Relaxed structures from a DFT study of the reaction GaCH3(g) → GaCH3* (adsorption of a growth species) on clean Ge(001)-2×1

They can include metastable forms and reference structures, such as a clean host or a free molecule. Learned potentials proposed many of the starting structures, and made any amorphous part.

A slab (CGaGe112H35), relaxed in r2SCAN+rVV10 with the first 64 atoms held:
149
Lattice="16.001 0 0 0 16.001 0 0 0 25" pbc="T T F"
H 2 0.829 6
H 6 0.829 6
H 10.001 0.829 6
H 14.001 0.829 6
H 2 3.171 6
H 6 3.171 6
H 10.001 3.171 6
H 14.001 3.171 6
H 2 4.829 6
H 6 4.829 6
H 10.001 4.829 6
H 14.001 4.829 6
H 2 7.171 6
H 6 7.171 6
H 10.001 7.171 6
H 14.001 7.171 6
H 2 8.83 6
H 6 8.83 6
H 10.001 8.83 6
H 14.001 8.83 6
H 2 11.172 6
H 6 11.172 6
H 10.001 11.172 6
H 14.001 11.172 6
H 2 12.83 6
H 6 12.83 6
H 10.001 12.83 6
H 14.001 12.83 6
H 2 15.172 6
H 6 15.172 6
H 10.001 15.172 6
H 14.001 15.172 6
Ge 2 2 7
Ge 6 2 7
Ge 10.001 2 7
Ge 14.001 2 7
Ge 2 6 7
Ge 6 6 7
Ge 10.001 6 7
Ge 14.001 6 7
Ge 2 10.001 7
Ge 6 10.001 7
Ge 10.001 10.001 7
Ge 14.001 10.001 7
Ge 2 14.001 7
Ge 6 14.001 7
Ge 10.001 14.001 7
Ge 14.001 14.001 7
Ge 0 2 8.414
Ge 4 2 8.414
Ge 8.001 2 8.414
Ge 12.001 2 8.414
Ge 0 6 8.414
Ge 4 6 8.414
Ge 8.001 6 8.414
Ge 12.001 6 8.414
Ge 0 10.001 8.414
Ge 4 10.001 8.414
Ge 8.001 10.001 8.414
Ge 12.001 10.001 8.414
Ge 0 14.001 8.414
Ge 4 14.001 8.414
Ge 8.001 14.001 8.414
Ge 12.001 14.001 8.414
Ge 4.071 0 9.825
Ge 4.018 4 9.825
Ge 7.95 4.006 9.833
Ge 12.017 4.004 9.829
Ge 15.939 4.002 9.827
Ge 4.055 7.998 9.821
Ge 7.964 7.988 9.806
Ge 12.054 7.999 9.819
Ge 15.991 7.996 9.817
Ge 4.011 12.003 9.821
Ge 7.931 12.01 9.815
Ge 12.011 12.003 9.823
Ge 15.942 12.008 9.817
Ge 8.007 15.998 9.839
Ge 12.058 15.999 9.835
Ge 15.982 15.997 9.835
Ge 2.038 0.003 11.143
Ge 1.972 4 11.146
Ge 2.027 8.002 11.146
Ge 10.001 7.981 11.111
Ge 1.967 12.005 11.141
Ge 9.958 12.039 11.131
Ge 9.984 4.006 11.169
Ge 10.046 15.975 11.192
Ge 5.977 3.995 11.332
Ge 13.97 3.996 11.339
Ge 6.021 7.995 11.321
Ge 14.032 7.992 11.309
Ge 5.966 12.012 11.319
Ge 13.98 12.024 11.314
Ge 6.042 15.997 11.331
Ge 14.021 15.984 11.351
Ge 9.909 9.996 12.425
Ge 2.007 2.002 12.537
Ge 2.007 6.001 12.533
Ge 1.987 10.004 12.531
Ge 2.014 14.004 12.533
Ge 10.007 2.004 12.551
Ge 10.031 6.027 12.562
Ge 10.058 13.977 12.608
Ge 14.022 10.005 12.725
Ge 6.014 1.997 12.795
Ge 14.006 1.993 12.8
Ge 6 5.997 12.79
Ge 14.024 6.008 12.795
Ge 5.981 10.004 12.76
Ge 6.033 14.001 12.798
Ge 13.977 13.986 12.841
Ge 11.848 10 13.853
Ge 11.924 1.844 14.145
Ge 3.924 1.874 14.129
Ge 0.095 2.125 14.132
Ge 8.099 2.113 14.145
Ge 0.103 5.872 14.135
Ge 8.093 5.856 14.133
Ge 3.916 6.134 14.131
Ge 3.907 9.88 14.112
Ge 0.073 10.139 14.125
Ge 8.061 10.194 14.084
Ge 0.097 13.873 14.121
Ge 3.936 14.139 14.121
Ge 11.954 6.091 14.172
Ge 8.112 13.84 14.155
Ge 11.909 14.013 14.245
Ge 3.021 4.001 14.917
Ge 0.986 8.013 14.908
Ge 8.871 8.044 14.857
Ge 3.029 12.014 14.904
Ge 0.998 15.996 14.916
Ge 9.006 15.975 14.916
Ge 11.012 3.961 14.959
Ge 11.146 11.877 15.348
Ge 11.274 8.138 15.454
Ge 3.389 0.002 15.739
Ge 0.632 3.997 15.746
Ge 3.376 8.016 15.734
Ge 0.642 12.011 15.73
Ge 8.616 3.991 15.757
Ge 8.606 11.96 15.786
Ge 11.375 15.976 15.754
Ga 12.261 10.155 16.696
H 14.488 8.95 16.926
C 13.997 9.731 17.51
H 14.635 10.613 17.556
H 13.825 9.354 18.52

A slab (CGaGe112H35), relaxed in r2SCAN+rVV10 with the first 64 atoms held:
149
Lattice="16.001 0 0 0 16.001 0 0 0 25" pbc="T T F"
H 2 0.829 6
H 6 0.829 6
H 10.001 0.829 6
H 14.001 0.829 6
H 2 3.171 6
H 6 3.171 6
H 10.001 3.171 6
H 14.001 3.171 6
H 2 4.829 6
H 6 4.829 6
H 10.001 4.829 6
H 14.001 4.829 6
H 2 7.171 6
H 6 7.171 6
H 10.001 7.171 6
H 14.001 7.171 6
H 2 8.83 6
H 6 8.83 6
H 10.001 8.83 6
H 14.001 8.83 6
H 2 11.172 6
H 6 11.172 6
H 10.001 11.172 6
H 14.001 11.172 6
H 2 12.83 6
H 6 12.83 6
H 10.001 12.83 6
H 14.001 12.83 6
H 2 15.172 6
H 6 15.172 6
H 10.001 15.172 6
H 14.001 15.172 6
Ge 2 2 7
Ge 6 2 7
Ge 10.001 2 7
Ge 14.001 2 7
Ge 2 6 7
Ge 6 6 7
Ge 10.001 6 7
Ge 14.001 6 7
Ge 2 10.001 7
Ge 6 10.001 7
Ge 10.001 10.001 7
Ge 14.001 10.001 7
Ge 2 14.001 7
Ge 6 14.001 7
Ge 10.001 14.001 7
Ge 14.001 14.001 7
Ge 0 2 8.414
Ge 4 2 8.414
Ge 8.001 2 8.414
Ge 12.001 2 8.414
Ge 0 6 8.414
Ge 4 6 8.414
Ge 8.001 6 8.414
Ge 12.001 6 8.414
Ge 0 10.001 8.414
Ge 4 10.001 8.414
Ge 8.001 10.001 8.414
Ge 12.001 10.001 8.414
Ge 0 14.001 8.414
Ge 4 14.001 8.414
Ge 8.001 14.001 8.414
Ge 12.001 14.001 8.414
Ge 4.063 0.001 9.827
Ge 7.985 0.004 9.828
Ge 12.052 0.005 9.833
Ge 15.984 0 9.826
Ge 4.01 3.995 9.816
Ge 7.947 3.999 9.818
Ge 12.036 3.987 9.807
Ge 15.946 3.999 9.82
Ge 4.06 8.007 9.816
Ge 7.991 8.003 9.823
Ge 12.07 8.009 9.815
Ge 15.992 8.004 9.821
Ge 4.02 11.996 9.834
Ge 7.943 11.999 9.835
Ge 11.995 11.997 9.838
Ge 15.93 12.001 9.825
Ge 2.029 0.001 11.145
Ge 1.972 4.003 11.145
Ge 9.998 3.98 11.111
Ge 2.034 8.006 11.141
Ge 10.044 8.039 11.132
Ge 1.963 12.003 11.141
Ge 10.018 0.007 11.169
Ge 9.957 11.972 11.189
Ge 5.969 3.992 11.307
Ge 13.98 3.995 11.322
Ge 6.022 8.024 11.313
Ge 14.036 8.013 11.32
Ge 13.959 11.999 11.332
Ge 6.032 15.997 11.337
Ge 14.025 15.997 11.332
Ge 5.981 11.984 11.35
Ge 10.092 5.996 12.426
Ge 1.991 2.003 12.533
Ge 2.012 6.005 12.53
Ge 1.986 10.004 12.533
Ge 1.994 14.002 12.534
Ge 9.995 14.002 12.545
Ge 9.971 2.027 12.567
Ge 9.943 9.977 12.609
Ge 5.979 6.006 12.725
Ge 5.976 2.008 12.792
Ge 14 1.997 12.788
Ge 14.02 6.004 12.761
Ge 6.024 9.986 12.837
Ge 13.967 10.002 12.796
Ge 5.996 13.995 12.799
Ge 13.987 13.999 12.797
Ge 8.152 5.997 13.853
Ge 3.899 1.876 14.132
Ge 11.909 1.858 14.137
Ge 0.083 2.131 14.132
Ge 0.093 5.876 14.113
Ge 3.928 6.141 14.125
Ge 11.94 6.195 14.085
Ge 3.906 9.877 14.119
Ge 0.063 10.138 14.121
Ge 8.079 13.844 14.139
Ge 0.078 13.872 14.13
Ge 3.906 14.13 14.13
Ge 11.898 14.115 14.142
Ge 8.042 2.09 14.174
Ge 11.89 9.841 14.157
Ge 8.091 10.013 14.244
Ge 3.017 4.015 14.91
Ge 11.128 4.045 14.86
Ge 0.969 8.011 14.903
Ge 3.006 12 14.915
Ge 10.994 11.976 14.918
Ge 0.982 15.999 14.917
Ge 8.986 15.964 14.955
Ge 8.856 7.877 15.346
Ge 8.725 4.137 15.456
Ge 3.371 0.001 15.744
Ge 0.628 4.012 15.735
Ge 3.357 8.015 15.728
Ge 0.615 12 15.739
Ge 11.396 7.961 15.787
Ge 8.623 11.976 15.754
Ge 11.377 15.992 15.757
Ga 7.742 6.159 16.698
H 5.516 4.955 16.94
C 6.005 5.743 17.515
H 5.369 6.627 17.547
H 6.174 5.38 18.53

A slab (CGaGe112H35), relaxed in r2SCAN+rVV10 with the first 64 atoms held:
149
Lattice="16.001 0 0 0 16.001 0 0 0 25" pbc="T T F"
H 2 0.829 6
H 6 0.829 6
H 10.001 0.829 6
H 14.001 0.829 6
H 2 3.171 6
H 6 3.171 6
H 10.001 3.171 6
H 14.001 3.171 6
H 2 4.829 6
H 6 4.829 6
H 10.001 4.829 6
H 14.001 4.829 6
H 2 7.171 6
H 6 7.171 6
H 10.001 7.171 6
H 14.001 7.171 6
H 2 8.83 6
H 6 8.83 6
H 10.001 8.83 6
H 14.001 8.83 6
H 2 11.172 6
H 6 11.172 6
H 10.001 11.172 6
H 14.001 11.172 6
H 2 12.83 6
H 6 12.83 6
H 10.001 12.83 6
H 14.001 12.83 6
H 2 15.172 6
H 6 15.172 6
H 10.001 15.172 6
H 14.001 15.172 6
Ge 2 2 7
Ge 6 2 7
Ge 10.001 2 7
Ge 14.001 2 7
Ge 2 6 7
Ge 6 6 7
Ge 10.001 6 7
Ge 14.001 6 7
Ge 2 10.001 7
Ge 6 10.001 7
Ge 10.001 10.001 7
Ge 14.001 10.001 7
Ge 2 14.001 7
Ge 6 14.001 7
Ge 10.001 14.001 7
Ge 14.001 14.001 7
Ge 0 2 8.414
Ge 4 2 8.414
Ge 8.001 2 8.414
Ge 12.001 2 8.414
Ge 0 6 8.414
Ge 4 6 8.414
Ge 8.001 6 8.414
Ge 12.001 6 8.414
Ge 0 10.001 8.414
Ge 4 10.001 8.414
Ge 8.001 10.001 8.414
Ge 12.001 10.001 8.414
Ge 0 14.001 8.414
Ge 4 14.001 8.414
Ge 8.001 14.001 8.414
Ge 12.001 14.001 8.414
Ge 12.08 0.004 9.835
Ge 15.984 0.004 9.838
Ge 4 4 9.817
Ge 7.936 4.001 9.812
Ge 12.037 4 9.825
Ge 15.944 4.001 9.828
Ge 4.034 8.004 9.816
Ge 7.993 8.004 9.814
Ge 12.078 7.995 9.835
Ge 15.985 7.996 9.837
Ge 4.006 12 9.819
Ge 7.935 12.001 9.822
Ge 12.019 12.001 9.832
Ge 15.937 12.001 9.823
Ge 4.034 15.997 9.817
Ge 7.993 15.997 9.815
Ge 9.98 3.996 11.114
Ge 10.037 8.005 11.142
Ge 1.966 11.999 11.141
Ge 9.966 11.998 11.145
Ge 10.04 15.995 11.141
Ge 2.017 0.016 11.175
Ge 1.966 3.994 11.155
Ge 2.018 7.98 11.173
Ge 5.966 3.999 11.298
Ge 6.019 8.037 11.271
Ge 5.965 12.002 11.316
Ge 13.977 12.003 11.343
Ge 6.019 15.969 11.274
Ge 14.038 0.025 11.375
Ge 13.985 4 11.355
Ge 14.036 7.98 11.373
Ge 10.009 2.012 12.51
Ge 10.011 5.982 12.508
Ge 1.996 10.004 12.532
Ge 10.005 9.998 12.541
Ge 1.997 13.993 12.531
Ge 10.008 14 12.539
Ge 2.032 2.015 12.563
Ge 2.022 5.976 12.559
Ge 5.955 1.958 12.694
Ge 5.949 6.046 12.689
Ge 5.986 10.006 12.768
Ge 14.021 10 12.811
Ge 5.985 13.998 12.77
Ge 14.024 14.005 12.813
Ge 14.042 2.04 12.872
Ge 14.039 5.965 12.867
Ge 8.025 2.029 13.992
Ge 8.021 5.939 13.991
Ge 3.939 1.921 14.073
Ge 3.931 6.082 14.075
Ge 3.914 9.877 14.117
Ge 11.92 9.881 14.135
Ge 8.065 10.131 14.11
Ge 8.067 13.852 14.11
Ge 3.914 14.135 14.119
Ge 11.923 14.131 14.137
Ge 11.869 1.906 14.165
Ge 0.17 2.192 14.226
Ge 0.164 5.818 14.225
Ge 11.87 6.113 14.166
Ge 0.108 10.132 14.154
Ge 0.114 13.88 14.154
Ge 1.047 0.017 14.9
Ge 1.039 7.994 14.895
Ge 8.96 8.009 14.902
Ge 3.029 12.006 14.921
Ge 11.007 12.007 14.92
Ge 8.969 15.967 14.904
Ge 10.905 4.011 15.069
Ge 3.654 3.981 15.362
Ge 8.281 3.969 15.489
Ge 3.433 0.04 15.684
Ge 11.348 0.002 15.742
Ge 3.421 7.975 15.678
Ge 11.339 8.01 15.742
Ge 8.61 11.993 15.729
Ge 0.642 12.005 15.764
Ge 0.915 4.012 15.904
Ga 5.803 4.568 16.507
H 7.042 6.578 17.508
C 6.183 5.982 17.819
H 5.311 6.627 17.938
H 6.418 5.509 18.775

A slab (CGaGe112H35), relaxed in r2SCAN+rVV10 with the first 64 atoms held:
149
Lattice="16.001 0 0 0 16.001 0 0 0 25" pbc="T T F"
H 2 0.829 6
H 6 0.829 6
H 10.001 0.829 6
H 14.001 0.829 6
H 2 3.171 6
H 6 3.171 6
H 10.001 3.171 6
H 14.001 3.171 6
H 2 4.829 6
H 6 4.829 6
H 10.001 4.829 6
H 14.001 4.829 6
H 2 7.171 6
H 6 7.171 6
H 10.001 7.171 6
H 14.001 7.171 6
H 2 8.83 6
H 6 8.83 6
H 10.001 8.83 6
H 14.001 8.83 6
H 2 11.172 6
H 6 11.172 6
H 10.001 11.172 6
H 14.001 11.172 6
H 2 12.83 6
H 6 12.83 6
H 10.001 12.83 6
H 14.001 12.83 6
H 2 15.172 6
H 6 15.172 6
H 10.001 15.172 6
H 14.001 15.172 6
Ge 2 2 7
Ge 6 2 7
Ge 10.001 2 7
Ge 14.001 2 7
Ge 2 6 7
Ge 6 6 7
Ge 10.001 6 7
Ge 14.001 6 7
Ge 2 10.001 7
Ge 6 10.001 7
Ge 10.001 10.001 7
Ge 14.001 10.001 7
Ge 2 14.001 7
Ge 6 14.001 7
Ge 10.001 14.001 7
Ge 14.001 14.001 7
Ge 0 2 8.414
Ge 4 2 8.414
Ge 8.001 2 8.414
Ge 12.001 2 8.414
Ge 0 6 8.414
Ge 4 6 8.414
Ge 8.001 6 8.414
Ge 12.001 6 8.414
Ge 0 10.001 8.414
Ge 4 10.001 8.414
Ge 8.001 10.001 8.414
Ge 12.001 10.001 8.414
Ge 0 14.001 8.414
Ge 4 14.001 8.414
Ge 8.001 14.001 8.414
Ge 12.001 14.001 8.414
Ge 4.065 0 9.822
Ge 7.995 0.001 9.819
Ge 12.065 0 9.823
Ge 15.982 0.001 9.832
Ge 4.007 3.996 9.815
Ge 7.967 3.997 9.817
Ge 12.016 4.004 9.839
Ge 15.922 4.004 9.835
Ge 4.066 8.001 9.813
Ge 8.001 8 9.817
Ge 12.058 8.001 9.828
Ge 15.964 8.001 9.825
Ge 4.008 12.004 9.814
Ge 7.968 12.004 9.815
Ge 12.018 11.996 9.837
Ge 15.924 11.996 9.836
Ge 2.035 0 11.145
Ge 10.034 0.001 11.142
Ge 1.96 3.994 11.141
Ge 2.02 7.997 11.114
Ge 1.963 12.005 11.143
Ge 9.982 4.018 11.176
Ge 10.035 7.997 11.155
Ge 9.983 11.981 11.174
Ge 6.036 0.002 11.316
Ge 14.025 0.002 11.343
Ge 5.981 3.969 11.273
Ge 6.035 8 11.298
Ge 5.982 12.039 11.27
Ge 13.965 4.025 11.375
Ge 14.017 8.001 11.356
Ge 13.965 11.981 11.373
Ge 1.994 2.001 12.542
Ge 10.004 1.993 12.535
Ge 1.993 6.012 12.508
Ge 1.99 9.982 12.509
Ge 1.997 13.999 12.54
Ge 10.005 14.006 12.528
Ge 9.97 6.019 12.563
Ge 9.977 9.978 12.561
Ge 6.049 5.958 12.695
Ge 6.051 10.049 12.686
Ge 6.015 1.998 12.769
Ge 13.978 2.005 12.812
Ge 6.015 14.007 12.768
Ge 13.981 14.001 12.813
Ge 13.963 6.041 12.875
Ge 13.962 9.966 12.867
Ge 3.977 6.027 13.991
Ge 3.981 9.942 13.988
Ge 3.936 1.851 14.111
Ge 0.077 2.127 14.137
Ge 8.085 2.134 14.122
Ge 8.063 5.922 14.074
Ge 8.067 10.08 14.075
Ge 0.082 13.878 14.135
Ge 8.089 13.877 14.114
Ge 3.935 14.133 14.11
Ge 11.889 1.88 14.157
Ge 0.135 5.9 14.166
Ge 11.832 6.191 14.225
Ge 11.837 9.817 14.227
Ge 0.131 10.106 14.167
Ge 11.89 14.132 14.152
Ge 0.993 0.002 14.921
Ge 8.971 0.006 14.921
Ge 3.035 3.966 14.907
Ge 10.955 4.017 14.902
Ge 3.042 12.01 14.903
Ge 10.959 11.993 14.894
Ge 1.093 8.007 15.074
Ge 8.332 7.982 15.367
Ge 3.723 7.969 15.481
Ge 0.654 3.997 15.745
Ge 8.567 4.04 15.685
Ge 0.662 12.005 15.741
Ge 8.578 11.974 15.677
Ge 3.392 15.993 15.73
Ge 11.358 0.003 15.764
Ge 11.084 8.011 15.901
Ga 6.173 8.565 16.503
H 4.999 10.625 17.484
C 5.819 9.986 17.817
H 6.715 10.589 17.965
H 5.532 9.521 18.763

A slab (CGaGe112H35), relaxed in r2SCAN+rVV10 with the first 64 atoms held:
149
Lattice="16.001 0 0 0 16.001 0 0 0 25" pbc="T T F"
H 2 0.829 6
H 6 0.829 6
H 10.001 0.829 6
H 14.001 0.829 6
H 2 3.171 6
H 6 3.171 6
H 10.001 3.171 6
H 14.001 3.171 6
H 2 4.829 6
H 6 4.829 6
H 10.001 4.829 6
H 14.001 4.829 6
H 2 7.171 6
H 6 7.171 6
H 10.001 7.171 6
H 14.001 7.171 6
H 2 8.83 6
H 6 8.83 6
H 10.001 8.83 6
H 14.001 8.83 6
H 2 11.172 6
H 6 11.172 6
H 10.001 11.172 6
H 14.001 11.172 6
H 2 12.83 6
H 6 12.83 6
H 10.001 12.83 6
H 14.001 12.83 6
H 2 15.172 6
H 6 15.172 6
H 10.001 15.172 6
H 14.001 15.172 6
Ge 2 2 7
Ge 6 2 7
Ge 10.001 2 7
Ge 14.001 2 7
Ge 2 6 7
Ge 6 6 7
Ge 10.001 6 7
Ge 14.001 6 7
Ge 2 10.001 7
Ge 6 10.001 7
Ge 10.001 10.001 7
Ge 14.001 10.001 7
Ge 2 14.001 7
Ge 6 14.001 7
Ge 10.001 14.001 7
Ge 14.001 14.001 7
Ge 0 2 8.414
Ge 4 2 8.414
Ge 8.001 2 8.414
Ge 12.001 2 8.414
Ge 0 6 8.414
Ge 4 6 8.414
Ge 8.001 6 8.414
Ge 12.001 6 8.414
Ge 0 10.001 8.414
Ge 4 10.001 8.414
Ge 8.001 10.001 8.414
Ge 12.001 10.001 8.414
Ge 0 14.001 8.414
Ge 4 14.001 8.414
Ge 8.001 14.001 8.414
Ge 12.001 14.001 8.414
Ge 4.034 0.003 9.817
Ge 7.994 0.004 9.815
Ge 4.006 4 9.818
Ge 7.935 4 9.822
Ge 12.018 3.999 9.832
Ge 15.936 4 9.823
Ge 4.033 7.997 9.815
Ge 7.993 7.997 9.813
Ge 12.078 8.005 9.835
Ge 15.984 8.005 9.837
Ge 4.001 12.001 9.817
Ge 7.936 12.001 9.813
Ge 12.038 12.001 9.825
Ge 15.944 12 9.828
Ge 12.08 15.997 9.835
Ge 15.987 15.997 9.839
Ge 10.04 0.006 11.14
Ge 1.966 3.999 11.14
Ge 9.964 4 11.147
Ge 10.037 7.996 11.142
Ge 9.981 12.004 11.114
Ge 2.018 8.02 11.174
Ge 1.966 12.004 11.155
Ge 2.02 15.982 11.178
Ge 6.019 0.031 11.273
Ge 5.964 3.999 11.316
Ge 13.976 3.998 11.343
Ge 6.019 7.963 11.27
Ge 5.966 12.002 11.299
Ge 14.036 8.02 11.372
Ge 13.985 12.001 11.354
Ge 14.037 15.976 11.375
Ge 1.997 2.007 12.534
Ge 10.007 1.998 12.543
Ge 1.995 5.994 12.528
Ge 10.004 6.002 12.541
Ge 10.012 10.018 12.509
Ge 10.01 13.989 12.506
Ge 2.024 10.024 12.561
Ge 2.035 13.981 12.566
Ge 5.948 9.952 12.686
Ge 5.952 14.045 12.695
Ge 5.985 2.003 12.769
Ge 14.023 1.995 12.812
Ge 5.985 5.996 12.769
Ge 14.019 6 12.812
Ge 14.04 10.036 12.865
Ge 14.041 13.961 12.873
Ge 8.02 10.063 13.988
Ge 8.027 13.982 13.985
Ge 3.915 1.865 14.122
Ge 11.923 1.874 14.139
Ge 8.064 2.153 14.113
Ge 8.066 5.874 14.112
Ge 3.91 6.125 14.114
Ge 11.918 6.126 14.136
Ge 3.932 9.921 14.075
Ge 3.94 14.075 14.08
Ge 0.111 2.12 14.156
Ge 0.109 5.867 14.15
Ge 11.871 9.894 14.165
Ge 0.162 10.185 14.225
Ge 0.17 13.808 14.226
Ge 11.869 14.106 14.165
Ge 8.968 0.04 14.907
Ge 3.029 3.995 14.92
Ge 11.006 4 14.92
Ge 1.036 8.006 14.889
Ge 8.96 7.996 14.909
Ge 1.045 15.983 14.901
Ge 10.913 11.996 15.065
Ge 3.68 12.015 15.377
Ge 8.288 12.042 15.477
Ge 11.349 0.004 15.748
Ge 8.608 4.012 15.729
Ge 3.413 8.026 15.675
Ge 11.342 7.997 15.745
Ge 3.431 15.961 15.685
Ge 0.641 3.996 15.764
Ge 0.917 11.988 15.903
Ga 5.857 11.414 16.486
H 6.025 8.972 17.158
C 6.199 9.903 17.704
H 7.22 9.918 18.084
H 5.491 9.941 18.533

A slab (CGaGe112H35), relaxed in r2SCAN+rVV10 with the first 64 atoms held:
149
Lattice="16.001 0 0 0 16.001 0 0 0 25" pbc="T T F"
H 2 0.829 6
H 6 0.829 6
H 10.001 0.829 6
H 14.001 0.829 6
H 2 3.171 6
H 6 3.171 6
H 10.001 3.171 6
H 14.001 3.171 6
H 2 4.829 6
H 6 4.829 6
H 10.001 4.829 6
H 14.001 4.829 6
H 2 7.171 6
H 6 7.171 6
H 10.001 7.171 6
H 14.001 7.171 6
H 2 8.83 6
H 6 8.83 6
H 10.001 8.83 6
H 14.001 8.83 6
H 2 11.172 6
H 6 11.172 6
H 10.001 11.172 6
H 14.001 11.172 6
H 2 12.83 6
H 6 12.83 6
H 10.001 12.83 6
H 14.001 12.83 6
H 2 15.172 6
H 6 15.172 6
H 10.001 15.172 6
H 14.001 15.172 6
Ge 2 2 7
Ge 6 2 7
Ge 10.001 2 7
Ge 14.001 2 7
Ge 2 6 7
Ge 6 6 7
Ge 10.001 6 7
Ge 14.001 6 7
Ge 2 10.001 7
Ge 6 10.001 7
Ge 10.001 10.001 7
Ge 14.001 10.001 7
Ge 2 14.001 7
Ge 6 14.001 7
Ge 10.001 14.001 7
Ge 14.001 14.001 7
Ge 0 2 8.414
Ge 4 2 8.414
Ge 8.001 2 8.414
Ge 12.001 2 8.414
Ge 0 6 8.414
Ge 4 6 8.414
Ge 8.001 6 8.414
Ge 12.001 6 8.414
Ge 0 10.001 8.414
Ge 4 10.001 8.414
Ge 8.001 10.001 8.414
Ge 12.001 10.001 8.414
Ge 0 14.001 8.414
Ge 4 14.001 8.414
Ge 8.001 14.001 8.414
Ge 12.001 14.001 8.414
Ge 12.016 0.004 9.839
Ge 15.922 0.004 9.835
Ge 4.064 4 9.813
Ge 8 4 9.817
Ge 12.058 4.001 9.828
Ge 15.964 4 9.825
Ge 4.008 8.004 9.813
Ge 7.967 8.004 9.815
Ge 12.017 7.996 9.837
Ge 15.924 7.996 9.836
Ge 4.065 12.001 9.822
Ge 7.994 12.001 9.819
Ge 12.065 12.001 9.823
Ge 15.983 12.002 9.832
Ge 4.007 15.997 9.815
Ge 7.967 15.998 9.817
Ge 2.02 3.998 11.115
Ge 1.964 8.005 11.143
Ge 2.035 12.002 11.146
Ge 10.035 12.002 11.141
Ge 1.961 15.997 11.141
Ge 9.982 0.017 11.176
Ge 10.035 3.997 11.155
Ge 9.982 7.981 11.174
Ge 6.034 3.999 11.299
Ge 5.982 8.038 11.27
Ge 6.036 12.002 11.316
Ge 14.025 12.003 11.343
Ge 5.981 15.97 11.274
Ge 13.965 0.025 11.375
Ge 14.017 4.001 11.355
Ge 13.965 7.981 11.373
Ge 1.992 2.013 12.509
Ge 1.987 5.982 12.51
Ge 1.996 10 12.54
Ge 10.005 10.007 12.528
Ge 1.994 14.004 12.543
Ge 10.004 13.994 12.535
Ge 9.969 2.018 12.563
Ge 9.976 5.977 12.561
Ge 6.048 1.957 12.696
Ge 6.051 6.048 12.686
Ge 6.015 10.006 12.769
Ge 13.981 10 12.813
Ge 6.015 13.998 12.769
Ge 13.978 14.005 12.812
Ge 13.962 2.04 12.873
Ge 13.961 5.966 12.866
Ge 3.975 2.024 13.991
Ge 3.98 5.938 13.988
Ge 8.063 1.921 14.075
Ge 8.066 6.079 14.076
Ge 0.082 9.875 14.136
Ge 8.089 9.877 14.114
Ge 3.934 10.129 14.11
Ge 3.936 13.85 14.112
Ge 0.078 14.127 14.138
Ge 8.085 14.135 14.122
Ge 0.133 1.897 14.166
Ge 11.832 2.191 14.224
Ge 11.837 5.817 14.226
Ge 0.129 6.105 14.167
Ge 11.89 10.132 14.151
Ge 11.89 13.88 14.156
Ge 10.956 0.016 14.901
Ge 3.041 8.006 14.904
Ge 10.96 7.994 14.892
Ge 0.993 12.001 14.92
Ge 8.972 12.006 14.92
Ge 3.033 15.964 14.908
Ge 1.092 4.005 15.067
Ge 8.33 3.98 15.368
Ge 3.719 3.966 15.483
Ge 8.57 0.039 15.686
Ge 0.66 8.003 15.744
Ge 8.58 7.975 15.675
Ge 3.392 11.99 15.729
Ge 0.652 15.997 15.748
Ge 11.359 12.004 15.764
Ge 11.087 4.011 15.902
Ga 6.169 4.57 16.499
H 4.99 6.636 17.457
C 5.815 6.007 17.795
H 6.709 6.617 17.927
H 5.537 5.556 18.75
